Relaxed point defects in Sr3S2As2GaLi (P2/m)

Each is one defect in a periodic cell, named by the atoms that it adds and removes. Nearby atoms may have rearranged, and its site needn't be the most stable one. Unless it was free, the lattice is the bulk crystal's, which may come from another functional.

One S vacancy (As16Ga8Li8S15Sr24), relaxed in r2SCAN:
71
Lattice="7.4419 -8.4857 0.0196 7.4419 8.4857 0.0196 -17.3249 0 14.1764" pbc="T T T"
Sr 7.443 -4.243 0.02
Sr 11.167 -2.123 0.029
Sr 0.003 0 0
Sr 11.167 2.123 0.029
Sr 7.443 4.243 0.02
S 4.968 -4.233 1.758
S 1.239 -2.119 1.753
S 8.679 -2.125 1.767
S 12.408 0 1.777
S 1.239 2.119 1.753
S 8.679 2.125 1.767
S 4.968 4.233 1.758
Sr 2.471 -4.24 3.481
Sr -1.238 -2.121 3.504
Sr 6.221 -2.136 3.538
Sr 2.433 0 3.509
Sr 9.904 0 3.498
Sr -1.238 2.121 3.504
Sr 6.221 2.136 3.538
Sr 2.471 4.24 3.481
As -3.718 -2.121 5.384
As 3.73 -2.121 5.394
As -3.718 2.121 5.384
As 3.73 2.121 5.394
As -0.079 -4.245 5.52
As -0.079 0 5.519
As 7.366 0 5.534
As -0.079 4.245 5.52
Ga -2.498 -4.241 6.194
Ga -2.499 0 6.192
Ga 4.952 0 6.201
Ga -2.498 4.241 6.194
Li 1.219 -6.367 6.262
Li 1.217 -2.124 6.261
Li 1.217 2.124 6.261
Li 1.219 6.367 6.262
Li -3.654 -6.368 7.957
Ga 0.059 -4.243 8.029
Li -3.658 -2.123 7.96
Ga -7.383 0 8.003
Ga 0.057 0 8.031
Li -3.658 2.123 7.96
Ga 0.059 4.243 8.029
Li -3.654 6.368 7.957
As -2.361 -4.243 8.698
As -9.801 0 8.675
As -2.363 0 8.697
As -2.361 4.243 8.698
As -6.164 -2.126 8.816
As 1.279 -2.118 8.833
As -6.164 2.126 8.816
As 1.279 2.118 8.833
Sr -4.906 -4.245 10.734
Sr -8.647 -2.122 10.689
Sr -1.205 -2.12 10.709
Sr -12.348 0 10.721
Sr -4.906 0 10.734
Sr -8.647 2.122 10.689
Sr -1.205 2.12 10.709
Sr -4.906 4.245 10.734
S -14.847 0 12.442
S -7.404 -4.249 12.461
S -11.118 -2.118 12.457
S -3.676 -2.122 12.466
S -7.409 0 12.461
S -11.118 2.118 12.457
S -3.676 2.122 12.466
S -7.404 4.249 12.461
Sr -13.613 -2.131 14.18
Sr -9.858 0 14.187
Sr -13.613 2.131 14.18
